Relaxed point defects in Zn5Mg3Pt4O16 (P2)

Each is one defect in a periodic cell, named by the atoms that it adds and removes. Nearby atoms may have rearranged, and its site needn't be the most stable one. Unless it was free, the lattice is the bulk crystal's, which may come from another functional.

Mg in place of one Pt atom (Mg13O64Pt15Zn20, charge -2), loosely relaxed in r2SCAN:
112
Lattice="0 12.0089 0 -6.0161 6.0045 -8.5191 -6.0395 6.0045 8.5147" pbc="T T T"
O -6.124 7.547 -6.4
Pt -7.494 9.013 -6.384
Mg -7.468 12.011 -6.385
O -6.126 13.55 -6.438
Pt -7.5 15.023 -6.384
Mg -7.456 18.022 -6.394
O -6.115 10.487 -6.313
O -6.121 16.481 -6.305
Zn -4.442 7.517 -5.353
Zn -4.514 13.513 -5.322
O -7.536 9.153 -4.357
O -7.535 15.163 -4.367
Pt -3.009 4.546 -4.257
Mg -6.024 10.584 -4.264
Pt -3.009 10.552 -4.262
O -7.561 11.924 -4.337
Mg -6.023 16.588 -4.26
O -7.56 17.932 -4.335
O -4.487 5.919 -4.187
O -4.512 9.159 -4.156
O -4.488 11.927 -4.19
O -4.512 15.157 -4.166
Zn -7.533 7.509 -3.202
Zn -7.608 13.522 -3.17
O -3.142 4.503 -2.226
O -9.162 10.484 -2.248
O -5.926 10.476 -2.219
O -3.141 10.51 -2.23
O -9.163 16.512 -2.24
O -5.932 16.492 -2.21
Mg -4.58 6.006 -2.138
O -5.922 7.545 -2.084
Pt -4.547 9.017 -2.139
Mg -10.569 12.031 -2.091
Mg -4.593 12.017 -2.131
O -9.181 13.545 -2.057
O -5.925 13.551 -2.123
Pt -4.554 15.017 -2.139
O -3.145 7.513 -2.028
O -3.148 13.518 -2.032
O -9.175 19.517 -2.032
Zn -1.479 4.472 -1.076
Zn -1.471 10.521 -1.075
Zn -7.512 10.532 -1.044
Zn -7.526 16.44 -1.038
O -4.462 6.067 -0.085
O -4.496 8.879 -0.112
O -10.522 12.04 -0.084
O -4.474 12.093 -0.085
O -10.554 14.894 -0.129
O -4.502 14.872 -0.121
O -10.495 18.079 -0.081
O -10.53 20.869 -0.119
Zn -6.031 7.369 -0.001
Zn -0.002 7.369 -0.003
Pt -3.016 7.465 -0.003
Zn -11.96 13.381 0.03
Mg -9.044 13.428 -0.005
Zn -6.128 13.38 -0.038
Pt -3.017 13.474 -0.003
Pt -9.044 19.469 -0.005
O -1.532 2.864 0.117
O -1.571 6.067 0.081
O -7.559 8.861 0.111
O -1.538 8.88 0.108
O -7.566 12.04 0.077
O -1.559 12.094 0.08
O -7.537 14.893 0.119
O -7.594 18.08 0.072
Zn -10.575 10.532 1.036
Zn -10.561 16.44 1.029
Zn -4.56 10.521 1.071
Zn -4.553 16.481 1.072
O -2.888 7.515 2.024
O -8.907 13.546 2.049
O -2.885 13.52 2.026
O -8.912 19.519 2.022
O -6.13 7.539 2.08
Pt -7.508 9.011 2.132
Mg -7.519 12.031 2.083
O -6.138 13.551 2.088
Pt -7.521 15.011 2.114
Mg -7.476 18.005 2.122
O -2.89 4.505 2.222
O -8.924 10.486 2.239
O -6.132 10.477 2.221
O -2.89 10.513 2.225
O -8.923 16.513 2.231
O -6.122 16.5 2.203
Zn -4.524 7.509 3.215
Zn -4.541 13.511 3.184
O -7.552 9.147 4.159
O -7.568 11.912 4.183
O -7.557 15.159 4.169
Mg -6.037 16.58 4.248
O -7.575 17.93 4.179
Pt -3.023 4.546 4.254
O -4.503 5.907 4.327
O -4.513 9.155 4.342
Mg -6.034 10.576 4.262
Pt -3.021 10.551 4.258
O -4.496 11.925 4.33
O -4.519 15.152 4.352
Zn -7.532 7.506 5.325
Zn -7.546 13.514 5.296
O -5.949 10.495 6.308
O -5.938 16.482 6.29
O -5.935 7.547 6.423
Pt -4.55 9.006 6.395
Mg -4.595 12 6.388
O -5.941 13.544 6.432
Pt -4.562 15.014 6.379

Mg in place of one Pt atom (Mg13O64Pt15Zn20, charge -1, atomic moments summing to 0.9 μB), loosely relaxed in r2SCAN:
112
Lattice="0 12.0089 0 -6.0161 6.0045 -8.5191 -6.0395 6.0045 8.5147" pbc="T T T"
O -6.118 7.549 -6.411
Pt -7.493 9.012 -6.382
Mg -7.469 12.013 -6.386
O -6.128 13.553 -6.439
Pt -7.503 15.022 -6.387
Mg -7.46 18.022 -6.389
O -6.116 10.484 -6.315
O -6.125 16.482 -6.306
Zn -4.447 7.516 -5.342
Zn -4.515 13.515 -5.325
O -7.536 9.152 -4.36
O -7.538 15.163 -4.366
Pt -3.01 4.546 -4.258
Mg -6.023 10.583 -4.264
O -7.561 11.92 -4.337
Mg -6.025 16.588 -4.26
O -7.565 17.931 -4.332
O -4.486 5.916 -4.188
O -4.509 9.16 -4.157
O -4.483 11.926 -4.193
O -4.512 15.156 -4.162
Zn -7.532 7.51 -3.199
Zn -7.601 13.52 -3.182
O -3.143 4.497 -2.227
O -9.16 10.488 -2.245
O -5.923 10.478 -2.218
O -3.138 10.511 -2.237
O -9.167 16.505 -2.234
O -5.932 16.488 -2.208
Mg -4.579 6.008 -2.138
O -5.921 7.548 -2.083
Pt -4.544 9.016 -2.137
Mg -4.588 12.016 -2.135
O -9.178 13.55 -2.059
O -5.931 13.552 -2.112
Pt -4.556 15.015 -2.14
O -3.144 7.515 -2.029
O -3.148 13.52 -2.03
O -9.175 19.519 -2.031
Zn -1.485 4.479 -1.076
Zn -1.474 10.515 -1.077
Zn -7.502 10.528 -1.048
Zn -7.52 16.451 -1.042
O -4.463 6.069 -0.084
O -4.495 8.881 -0.113
O -10.527 12.05 -0.087
O -4.476 12.094 -0.083
O -10.535 14.894 -0.134
O -4.516 14.865 -0.119
O -10.495 18.08 -0.081
O -10.529 20.876 -0.12
Zn -6.031 7.374 -0.002
Zn -0.002 7.374 -0.002
Pt -3.016 7.468 -0.003
Zn -11.977 13.38 0.028
Mg -9.044 13.412 -0.004
Zn -6.111 13.375 -0.037
Pt -3.017 13.474 -0.003
Pt -9.045 19.473 -0.005
O -1.519 2.858 0.115
O -1.57 6.068 0.079
O -7.561 8.866 0.111
O -1.539 8.881 0.108
O -7.563 12.049 0.08
O -1.556 12.096 0.078
O -7.553 14.895 0.127
O -7.594 18.08 0.072
Zn -10.568 16.452 1.034
Zn -10.585 22.537 1.041
Zn -4.557 10.514 1.074
Zn -4.547 16.488 1.07
O -2.889 7.516 2.024
O -2.885 13.522 2.024
O -8.913 19.521 2.022
O -6.129 7.543 2.082
Pt -7.51 9.01 2.132
Mg -7.515 12.026 2.096
O -8.908 13.551 2.05
O -6.141 13.557 2.087
Pt -7.524 15.008 2.106
Mg -7.476 18.012 2.121
O -2.889 4.5 2.222
O -8.926 10.49 2.236
O -6.131 10.477 2.222
O -2.893 10.513 2.231
O -8.919 16.507 2.224
O -6.127 16.487 2.196
Zn -4.523 7.509 3.211
Zn -4.534 13.51 3.19
O -7.561 15.15 4.146
O -7.552 9.147 4.159
O -7.571 11.912 4.187
Pt -9.049 16.556 4.249
Mg -6.036 16.58 4.249
O -7.573 17.928 4.178
Pt -3.021 4.546 4.253
O -4.499 5.906 4.323
Mg -6.035 10.576 4.263
Pt -3.021 10.552 4.261
O -4.497 11.923 4.331
O -4.511 9.147 4.364
O -4.518 15.151 4.352
Zn -7.538 7.506 5.32
Zn -7.547 13.512 5.301
O -5.943 10.483 6.315
O -5.939 16.481 6.289
Mg -4.557 6.022 6.417
O -5.93 7.552 6.423
Pt -4.545 9.002 6.404
Mg -4.595 12.006 6.389
O -5.941 13.549 6.43
Pt -4.561 15.014 6.379

Zn in place of one O atom (Mg12O63Pt16Zn21, charge +2), loosely relaxed in r2SCAN:
112
Lattice="0 12.0089 0 -6.0161 6.0045 -8.5191 -6.0395 6.0045 8.5147" pbc="T T T"
O -6.137 13.545 -6.452
O -6.107 7.584 -6.431
Pt -7.493 9.039 -6.375
Mg -7.493 12.031 -6.381
Pt -7.494 15.014 -6.407
Mg -7.398 18.037 -6.391
O -6.125 10.498 -6.296
O -6.105 16.469 -6.333
Zn -4.514 7.529 -5.3
Zn -4.541 13.48 -5.31
O -7.524 15.153 -4.363
O -7.554 9.167 -4.345
O -7.561 11.928 -4.323
Pt -9.012 16.542 -4.292
Mg -6.007 16.567 -4.284
O -7.545 17.921 -4.344
O -4.46 5.89 -4.233
Pt -3.024 10.529 -4.222
Mg -6.028 10.574 -4.211
O -4.489 11.908 -4.152
O -4.5 15.136 -4.177
O -4.528 9.149 -4.094
Zn -7.536 7.511 -3.222
Zn -7.54 13.514 -3.196
O -3.119 4.477 -2.282
O -9.193 16.516 -2.272
Mg -4.539 5.966 -2.207
O -9.197 10.513 -2.228
O -3.148 10.483 -2.184
Pt -4.544 15.011 -2.153
O -5.928 16.478 -2.229
O -5.907 7.485 -2.107
O -3.13 7.491 -2.07
O -5.91 10.453 -2.118
Mg -4.574 11.994 -2.091
O -5.919 13.544 -2.093
O -9.199 19.499 -2.062
Pt -4.517 8.966 -2.004
O -9.188 13.531 -2.036
O -3.145 13.52 -2.023
Zn -1.502 4.511 -1.085
Zn -7.564 10.502 -1.094
Zn -1.491 10.527 -1.054
Zn -7.548 16.418 -1.144
O -4.461 6.038 -0.151
Zn -6.146 7.056 -0.191
Pt -3.087 7.522 -0.075
O -10.505 12.08 -0.084
Zn -6.073 13.428 -0.062
O -10.533 14.891 -0.137
O -4.496 14.903 -0.129
O -10.535 18.062 -0.081
O -10.531 20.857 -0.127
Zn -0.038 7.37 -0.017
O -7.538 8.811 0.048
O -4.459 12.129 0.002
Pt -9.062 13.474 -0.011
Pt -3.001 13.519 -0.008
Pt -9.082 19.431 -0.028
O -1.519 2.909 0.118
O -1.63 6.097 0.09
O -1.563 8.885 0.091
O -7.614 12.078 0.061
O -1.564 12.113 0.089
O -7.577 14.871 0.109
O -7.707 17.96 0.084
Zn -4.978 9.253 0.602
Zn -10.569 22.492 1.039
Zn -10.571 16.48 1.09
Zn -4.524 16.503 1.075
Zn -4.483 11.581 1.847
O -6.052 7.575 1.895
O -6.036 10.34 1.93
O -2.928 7.554 1.98
O -8.927 13.521 2.02
O -2.9 13.532 2.029
O -8.925 19.5 2.003
Pt -7.526 8.953 2.06
Mg -7.543 11.998 2.075
O -6.122 13.506 2.066
Pt -7.515 15.005 2.134
Mg -7.497 17.982 2.127
O -2.897 4.516 2.248
O -8.91 10.444 2.186
O -2.853 10.529 2.225
O -6.127 16.479 2.205
O -8.927 16.477 2.264
Zn -4.501 7.485 3.201
Zn -4.54 13.741 3.209
O -4.526 11.871 4.009
O -7.541 9.104 4.089
O -7.539 11.868 4.103
Pt -9.035 10.512 4.208
O -7.553 15.139 4.157
O -7.594 17.926 4.172
Pt -3.029 4.574 4.271
O -4.516 5.931 4.334
O -4.516 9.146 4.324
Mg -6.061 10.503 4.255
Mg -6.066 16.606 4.274
O -4.546 15.224 4.382
Zn -7.513 13.475 5.255
Zn -7.557 19.505 5.32
O -5.947 10.498 6.271
O -5.949 16.492 6.326
Mg -4.61 6.018 6.39
O -5.95 7.555 6.43
Pt -4.572 9.016 6.363
Mg -4.602 11.996 6.386
O -5.931 13.524 6.403
Pt -4.577 15.019 6.389
Zn -6.038 7.399 8.513

Zn in place of one O atom (Mg12O63Pt16Zn21, charge -2), loosely relaxed in r2SCAN:
112
Lattice="0 12.0089 0 -6.0161 6.0045 -8.5191 -6.0395 6.0045 8.5147" pbc="T T T"
O -6.131 7.527 -6.462
Mg -7.469 12.005 -6.456
Pt -7.494 9.009 -6.405
O -6.135 13.575 -6.444
Pt -7.504 15.031 -6.384
Mg -7.448 18.034 -6.399
O -6.147 10.488 -6.334
O -6.113 16.499 -6.319
Zn -4.5 7.522 -5.351
Zn -4.515 13.524 -5.357
O -4.477 9.238 -4.554
O -7.558 9.15 -4.376
O -7.558 11.918 -4.372
Pt -3.027 4.55 -4.251
Mg -5.992 10.548 -4.32
O -7.532 15.165 -4.344
Mg -6.025 16.592 -4.268
O -7.551 17.935 -4.327
O -4.499 5.921 -4.208
O -4.482 11.943 -4.236
O -4.519 15.153 -4.178
Pt -9.021 16.572 -4.226
Zn -7.534 13.487 -3.231
Zn -7.578 19.532 -3.218
O -5.99 10.494 -2.31
O -3.187 10.467 -2.305
O -3.151 4.479 -2.234
Pt -4.638 8.973 -2.164
O -9.168 10.508 -2.234
Mg -4.602 11.964 -2.159
Pt -4.561 15.004 -2.152
O -9.186 16.506 -2.199
O -5.934 16.477 -2.218
Mg -4.566 6.008 -2.148
O -6.008 7.448 -2.104
O -5.934 13.532 -2.104
O -3.166 13.505 -2.053
O -3.203 7.51 -2.015
O -9.17 13.503 -2.045
O -9.204 19.521 -2.042
Zn -1.472 4.458 -1.071
Zn -7.475 10.489 -1.08
Zn -1.571 10.468 -1.105
Zn -7.532 16.462 -1.096
O -4.507 6.007 -0.095
Zn -6.103 7.179 -0.111
O -10.49 12.06 -0.09
O -4.475 12.126 -0.074
O -10.522 14.87 -0.122
O -4.504 14.881 -0.131
O -10.511 18.072 -0.073
O -10.529 20.877 -0.12
Zn -0.059 7.339 -0.032
Pt -3.09 7.484 0.024
Zn -6.052 13.377 -0.026
Pt -9.037 13.453 -0.017
Pt -3.012 13.487 -0.026
Pt -9.044 19.47 -0.009
O -1.489 2.85 0.103
O -1.369 5.91 0.085
O -7.488 8.864 0.12
O -1.547 8.882 0.119
O -7.585 12.05 0.1
O -1.583 12.064 0.054
O -7.548 14.863 0.096
O -7.648 18.01 0.095
Zn -4.752 9.203 0.169
Zn -10.592 16.488 1.078
Zn -4.525 16.48 1.077
Zn -10.569 22.486 1.064
Zn -4.592 10.979 1.487
O -6.121 7.555 2.043
O -8.899 13.52 1.996
O -2.9 13.516 2.018
O -8.882 19.541 2.013
O -2.863 7.511 2.065
Pt -7.495 9.035 2.148
O -6.128 13.538 2.093
Pt -7.5 15.024 2.119
Mg -7.468 18.029 2.147
O -2.893 4.492 2.231
O -8.933 10.505 2.238
Mg -7.537 12.05 2.182
O -8.877 16.537 2.171
O -6.12 16.489 2.208
O -2.846 10.584 2.302
O -6.242 10.591 2.402
Zn -4.502 7.537 3.172
Zn -4.523 13.558 3.219
O -7.549 15.168 4.137
O -7.578 9.151 4.186
Pt -9.054 16.565 4.193
O -7.54 17.951 4.195
Pt -3.019 4.558 4.255
O -4.498 5.933 4.321
Mg -6.084 10.607 4.346
O -4.494 11.934 4.326
O -7.626 11.964 4.254
Mg -6.044 16.602 4.265
O -4.519 9.17 4.355
O -4.531 15.178 4.36
Zn -7.555 19.512 5.323
Zn -7.622 13.566 5.378
O -5.921 10.467 6.309
O -5.958 16.494 6.318
Mg -4.592 6.003 6.376
O -5.933 7.536 6.424
Pt -4.556 9.002 6.379
Mg -4.609 12.012 6.414
O -5.947 13.564 6.411
Pt -4.573 15.028 6.382
Zn -6.041 7.361 8.501

Zn in place of one O atom (Mg12O63Pt16Zn21, charge +1, atomic moments summing to 0.9 μB), loosely relaxed in r2SCAN:
112
Lattice="0 12.0089 0 -6.0161 6.0045 -8.5191 -6.0395 6.0045 8.5147" pbc="T T T"
O -6.11 7.563 -6.448
Pt -7.493 9.022 -6.385
Mg -7.476 12.011 -6.409
O -6.126 13.547 -6.442
Pt -7.479 15.013 -6.386
Mg -7.398 18.029 -6.396
O -6.125 10.479 -6.305
O -6.094 16.476 -6.325
Zn -4.503 7.544 -5.312
Zn -4.534 13.492 -5.31
O -7.558 9.155 -4.357
O -7.557 11.918 -4.336
O -7.513 15.162 -4.34
Pt -9.008 16.544 -4.285
Mg -5.999 16.587 -4.273
O -7.547 17.925 -4.344
O -4.453 5.906 -4.222
O -4.507 9.163 -4.221
Pt -3.028 10.531 -4.245
Mg -6.013 10.552 -4.238
O -4.489 11.914 -4.174
O -4.5 15.148 -4.175
Zn -7.534 13.501 -3.206
Zn -7.541 19.52 -3.214
O -3.118 4.489 -2.277
O -9.189 16.514 -2.266
Mg -4.53 6.01 -2.179
O -9.206 10.507 -2.23
O -5.963 10.5 -2.169
O -3.173 10.505 -2.208
Pt -4.54 15.026 -2.151
O -5.916 16.498 -2.219
O -5.948 7.497 -2.091
Mg -4.589 11.999 -2.115
O -5.918 13.558 -2.094
O -9.212 19.497 -2.062
O -3.167 7.54 -2.011
Pt -4.585 9.017 -1.983
O -9.182 13.518 -2.041
O -3.149 13.526 -2.031
Zn -1.483 4.505 -1.084
Zn -7.57 10.5 -1.1
Zn -1.529 10.503 -1.066
Zn -7.537 16.435 -1.137
Zn -6.131 7.093 -0.169
O -4.474 6.041 -0.112
O -10.498 12.07 -0.089
Zn -6.072 13.425 -0.066
O -10.528 14.882 -0.141
O -4.494 14.901 -0.128
O -10.527 18.059 -0.083
O -10.543 20.848 -0.129
Zn -0.064 7.349 -0.03
Pt -3.102 7.54 0.007
O -4.468 12.123 -0.009
Pt -9.057 13.467 -0.015
Pt -3.003 13.509 -0.015
Pt -9.08 19.432 -0.027
O -1.517 2.882 0.108
O -1.542 6.023 0.085
O -7.552 8.822 0.055
O -1.557 8.891 0.122
O -7.608 12.073 0.064
O -1.572 12.098 0.079
O -7.574 14.87 0.102
O -7.696 17.975 0.086
Zn -4.927 9.266 0.577
Zn -10.567 22.482 1.039
Zn -10.574 16.476 1.088
Zn -4.524 16.503 1.077
Zn -4.475 11.569 1.834
O -6.069 7.565 1.923
O -2.89 7.532 2.048
O -6.032 10.344 1.955
O -8.917 13.51 2.007
O -2.905 13.516 2.022
O -8.924 19.506 2.003
Pt -7.526 8.957 2.064
Mg -7.533 11.997 2.083
O -6.117 13.501 2.064
Pt -7.514 14.999 2.129
Mg -7.491 17.987 2.132
O -2.894 4.501 2.246
O -8.908 10.453 2.189
O -2.847 10.529 2.236
O -8.914 16.479 2.243
O -6.129 16.472 2.209
Zn -4.5 7.481 3.202
Zn -4.54 13.73 3.215
O -4.521 11.87 4.014
O -7.541 9.113 4.094
O -7.542 11.882 4.119
Pt -9.036 10.524 4.217
Mg -6.058 10.508 4.246
O -7.558 15.136 4.152
O -7.582 17.937 4.174
Pt -3.026 4.567 4.266
O -4.517 5.922 4.335
O -4.51 9.144 4.325
Mg -6.074 16.604 4.276
O -4.55 15.22 4.38
Zn -7.583 13.49 5.301
Zn -7.555 19.506 5.316
O -5.936 10.482 6.256
O -5.963 16.487 6.329
Mg -4.613 6.009 6.386
O -5.944 7.549 6.424
Pt -4.565 9.007 6.359
Mg -4.614 11.993 6.389
O -5.944 13.522 6.391
Pt -4.59 15.015 6.386
Zn -6.038 7.382 8.506

Zn in place of one O atom (Mg12O63Pt16Zn21, charge -1, atomic moments summing to 0.8 μB), loosely relaxed in r2SCAN:
112
Lattice="0 12.0089 0 -6.0161 6.0045 -8.5191 -6.0395 6.0045 8.5147" pbc="T T T"
O -6.124 7.532 -6.47
Pt -7.495 9.005 -6.403
Mg -7.461 11.995 -6.448
O -6.126 13.566 -6.443
Pt -7.49 15.023 -6.374
Mg -7.431 18.032 -6.394
O -6.136 10.473 -6.334
O -6.105 16.494 -6.317
Zn -4.499 7.527 -5.348
Zn -4.517 13.518 -5.341
O -4.477 9.209 -4.466
O -7.556 9.144 -4.378
O -7.555 11.908 -4.367
Pt -3.024 4.548 -4.26
Mg -5.995 10.541 -4.306
O -7.524 15.165 -4.336
Mg -6.016 16.595 -4.263
O -7.55 17.933 -4.325
O -4.488 5.924 -4.205
O -4.486 11.933 -4.227
O -4.516 15.154 -4.174
Pt -9.017 16.565 -4.233
Zn -7.533 13.482 -3.231
Zn -7.568 19.53 -3.213
O -6.004 10.519 -2.278
O -3.193 10.49 -2.281
O -3.143 4.488 -2.243
O -9.186 10.504 -2.241
Mg -4.605 11.987 -2.166
O -9.186 16.504 -2.216
O -5.924 16.493 -2.211
Mg -4.553 6.026 -2.148
O -6 7.477 -2.087
Pt -4.648 9.015 -2.106
O -5.931 13.549 -2.101
Pt -4.555 15.019 -2.148
O -3.205 7.545 -1.991
O -9.171 13.5 -2.048
O -3.16 13.516 -2.046
O -9.204 19.517 -2.042
Zn -1.473 4.462 -1.081
Zn -7.522 10.5 -1.095
Zn -1.564 10.466 -1.101
Zn -7.532 16.461 -1.109
O -4.493 6.017 -0.085
Zn -6.104 7.155 -0.114
O -10.487 12.061 -0.096
O -4.48 12.133 -0.075
O -10.519 14.868 -0.13
O -4.497 14.887 -0.128
O -10.494 18.081 -0.079
O -10.53 20.871 -0.124
Zn -0.058 7.338 -0.034
Zn -6.065 13.405 -0.041
Pt -9.041 13.457 -0.02
Pt -3.011 13.487 -0.026
Pt -9.051 19.466 -0.013
O -1.508 2.843 0.098
O -1.395 5.923 0.078
Pt -3.08 7.49 0.05
O -7.52 8.863 0.104
O -1.544 8.881 0.132
O -7.595 12.06 0.091
O -1.587 12.064 0.06
O -7.561 14.869 0.094
O -7.662 18.008 0.092
Zn -4.739 9.193 0.253
Zn -10.581 16.485 1.078
Zn -4.523 16.482 1.083
Zn -10.57 22.486 1.056
Zn -4.555 11.095 1.534
O -6.107 7.57 2.004
O -8.906 13.52 1.992
O -2.9 13.507 2.012
O -8.893 19.53 2.008
O -2.853 7.504 2.085
Pt -7.512 9.019 2.128
O -6.125 13.531 2.078
Pt -7.505 15.018 2.119
Mg -7.471 18.021 2.145
O -2.889 4.487 2.23
O -8.934 10.496 2.229
Mg -7.539 12.043 2.164
O -8.887 16.523 2.189
O -6.125 16.485 2.206
O -6.219 10.558 2.326
O -2.838 10.574 2.295
Zn -4.502 7.515 3.185
Zn -4.528 13.576 3.217
O -7.554 15.158 4.139
Pt -3.019 4.552 4.249
O -7.571 9.146 4.159
O -7.611 11.95 4.228
Pt -9.059 16.556 4.212
O -7.548 17.949 4.187
O -4.503 5.92 4.32
O -4.516 9.162 4.348
Mg -6.078 10.589 4.315
O -4.496 11.921 4.287
Mg -6.052 16.594 4.265
O -4.536 15.177 4.36
Zn -7.553 19.512 5.317
Zn -7.632 13.549 5.369
O -5.921 10.463 6.296
O -5.962 16.488 6.318
Mg -4.599 6.001 6.372
O -5.936 7.537 6.422
Pt -4.556 8.999 6.371
Mg -4.613 12.011 6.393
O -5.954 13.554 6.408
Pt -4.582 15.019 6.38
Zn -6.042 7.355 8.496

Zn in place of one O atom (Mg12O63Pt16Zn21, charge -3, atomic moments summing to 1 μB), loosely relaxed in r2SCAN:
112
Lattice="0 12.0089 0 -6.0161 6.0045 -8.5191 -6.0395 6.0045 8.5147" pbc="T T T"
O -6.138 7.492 -6.456
Mg -7.497 11.955 -6.375
O -6.134 13.483 -6.411
Mg -7.489 17.955 -6.44
O -6.136 10.437 -6.328
Pt -7.496 14.952 -6.349
O -6.125 16.407 -6.289
Zn -4.458 7.557 -5.365
Zn -4.486 13.527 -5.343
O -7.593 9.121 -4.37
O -7.55 17.898 -4.401
Mg -6.076 10.541 -4.268
O -7.608 11.894 -4.326
O -7.55 15.127 -4.334
Pt -9.029 16.533 -4.266
Mg -6.013 16.601 -4.274
O -4.451 5.943 -4.234
O -4.549 9.173 -4.152
Pt -3.108 10.607 -4.224
O -4.617 11.974 -4.202
O -4.496 15.185 -4.194
Zn -7.462 7.452 -3.189
Zn -7.669 13.49 -3.18
O -9.151 16.428 -2.254
O -5.879 16.553 -2.262
O -3.12 4.506 -2.247
Mg -4.539 6.072 -2.172
O -9.23 10.526 -2.237
O -5.969 10.506 -2.219
Mg -4.835 12.12 -2.213
Pt -4.557 15.053 -2.162
O -5.875 7.537 -2.104
Pt -4.435 9.16 -2.125
O -9.286 13.438 -2.052
O -3.201 13.464 -2.054
O -6.023 13.663 -2.112
O -3.087 7.579 -2.026
O -8.894 19.113 -1.993
Zn -2.464 10.882 -1.756
Zn -1.472 4.433 -1.076
Zn -7.584 10.506 -1.094
Zn -7.511 16.564 -1.112
O -11.092 11.534 -0.157
O -4.548 12.099 -0.158
O -4.431 14.932 -0.157
O -4.434 6.09 -0.105
Zn -5.995 7.427 -0.082
O -4.413 8.918 -0.095
O -10.608 14.837 -0.13
O -10.435 18.015 -0.087
O -10.486 20.769 -0.088
Pt -2.981 7.454 -0.005
O -1.79 11.918 0.02
Zn -12.035 13.273 0.004
Pt -9.102 13.436 -0.009
Zn -6.146 13.492 -0.031
Pt -3.068 13.453 -0.023
Zn -12.008 19.243 0.004
Pt -8.977 19.415 -0.038
O -1.536 2.798 0.103
O -1.574 6.011 0.092
O -7.547 8.884 0.097
O -7.59 12.065 0.067
O -7.487 18.101 0.083
O -1.441 8.816 0.167
O -7.059 15.222 0.172
Zn -4.632 16.5 1.043
Zn -4.518 10.536 1.057
Zn -10.54 16.416 1.056
Zn -10.461 22.364 1.192
O -2.895 7.46 2.034
O -6.117 7.571 2.045
O -2.91 13.482 2.008
O -8.871 13.595 2.003
O -8.922 19.608 2.01
Pt -1.507 2.964 2.124
Pt -7.478 9.037 2.119
Mg -7.45 12.079 2.102
O -6.101 13.582 2.104
Pt -7.466 15.096 2.103
O -8.885 16.53 2.062
Mg -7.5 18.036 2.076
O -2.926 4.45 2.223
O -8.858 10.546 2.24
O -6.098 10.512 2.201
O -2.887 10.456 2.234
O -6.1 16.57 2.287
Zn -4.553 7.477 3.207
Zn -4.529 13.547 3.235
O -7.73 18.039 4.03
O -7.523 9.167 4.156
Pt -9.016 10.571 4.249
O -7.546 11.939 4.172
O -7.671 15.171 4.153
Pt -3.089 4.525 4.262
O -4.52 9.136 4.348
Mg -6.016 10.592 4.257
O -4.478 11.911 4.313
Mg -6.177 16.609 4.297
O -4.567 5.898 4.357
O -4.617 15.183 4.371
Zn -7.503 13.556 5.297
Zn -7.532 19.451 5.303
O -6.694 17.03 6.161
O -5.927 10.502 6.313
Mg -4.732 5.958 6.406
Pt -4.582 8.991 6.387
Mg -4.518 12.011 6.371
O -5.937 13.48 6.448
Pt -4.603 15.009 6.405
O -5.988 7.59 6.463
Zn -6.376 16.209 7.858

Zn in place of one Pt atom (Mg12O64Pt15Zn21, charge -2), loosely relaxed in r2SCAN:
112
Lattice="0 12.0089 0 -6.0161 6.0045 -8.5191 -6.0395 6.0045 8.5147" pbc="T T T"
O -6.124 7.548 -6.403
Pt -7.494 9.015 -6.383
Mg -7.467 12.011 -6.386
O -6.126 13.551 -6.438
Pt -7.502 15.023 -6.384
Mg -7.455 18.023 -6.395
O -6.114 10.487 -6.313
O -6.124 16.48 -6.302
Zn -4.449 7.518 -5.35
Zn -4.514 13.513 -5.322
O -7.534 9.153 -4.356
O -7.536 15.164 -4.367
Pt -3.011 4.546 -4.257
Mg -6.022 10.584 -4.266
Pt -3.008 10.553 -4.26
O -7.559 11.923 -4.338
Mg -6.026 16.588 -4.258
O -7.56 17.933 -4.336
O -4.489 5.918 -4.186
O -4.511 9.16 -4.156
O -4.488 11.928 -4.189
O -4.513 15.157 -4.166
Zn -7.533 7.508 -3.202
Zn -7.6 13.523 -3.174
O -3.143 4.503 -2.226
O -9.161 10.488 -2.247
O -5.923 10.476 -2.223
O -3.14 10.511 -2.228
O -9.166 16.513 -2.242
O -5.933 16.491 -2.21
Mg -4.581 6.006 -2.138
O -5.922 7.546 -2.084
Pt -4.545 9.018 -2.14
Mg -4.593 12.018 -2.129
O -9.191 13.551 -2.084
O -5.926 13.552 -2.119
Pt -4.555 15.018 -2.138
O -3.145 7.513 -2.028
O -3.15 13.519 -2.031
O -9.175 19.517 -2.033
Zn -1.481 4.474 -1.076
Zn -7.508 10.515 -1.057
Zn -1.469 10.522 -1.074
Zn -7.53 16.44 -1.04
O -4.462 6.068 -0.086
O -4.496 8.88 -0.113
O -10.553 12.014 -0.091
O -4.473 12.095 -0.084
O -10.575 14.904 -0.142
O -4.5 14.875 -0.121
O -10.495 18.078 -0.081
O -10.53 20.866 -0.118
Zn -6.031 7.368 -0.001
Zn -0.002 7.368 -0.003
Pt -3.017 7.466 -0.003
Zn -11.962 13.389 0.027
Zn -9.041 13.376 -0.006
Zn -6.124 13.388 -0.034
Pt -3.016 13.476 -0.003
Pt -9.044 19.467 -0.006
O -1.535 2.868 0.118
O -1.571 6.068 0.081
O -7.559 8.858 0.11
O -1.538 8.88 0.108
O -7.533 12.012 0.084
O -1.558 12.096 0.079
O -7.517 14.903 0.132
O -7.594 18.078 0.072
Zn -10.557 16.44 1.031
Zn -10.578 22.525 1.047
Zn -4.562 10.522 1.07
Zn -4.552 16.484 1.072
O -2.888 7.515 2.023
O -2.883 13.521 2.026
O -8.913 19.519 2.022
O -6.131 7.54 2.08
Pt -7.509 9.012 2.132
Mg -7.516 12.034 2.089
O -8.896 13.552 2.077
O -6.135 13.552 2.093
Pt -7.514 15.016 2.121
Mg -7.476 18.006 2.122
O -2.889 4.506 2.222
O -8.925 10.49 2.238
O -6.132 10.476 2.222
O -2.891 10.513 2.223
O -8.921 16.515 2.234
O -6.116 16.506 2.207
Zn -4.525 7.509 3.214
Zn -4.537 13.512 3.186
O -7.553 9.149 4.158
O -7.569 11.912 4.186
O -7.555 15.163 4.177
Mg -6.036 16.582 4.249
O -7.575 17.931 4.18
Pt -3.021 4.547 4.254
O -4.502 5.907 4.324
O -4.516 9.159 4.334
Mg -6.035 10.578 4.261
Pt -3.022 10.552 4.256
O -4.496 11.927 4.329
O -4.517 15.153 4.353
Zn -7.536 7.507 5.324
Zn -7.546 13.514 5.297
O -5.955 10.5 6.304
O -5.938 16.482 6.289
Mg -4.556 6.03 6.422
O -5.938 7.549 6.418
Pt -4.556 9.01 6.387
Mg -4.596 12.001 6.388
O -5.94 13.545 6.432
Pt -4.561 15.016 6.379
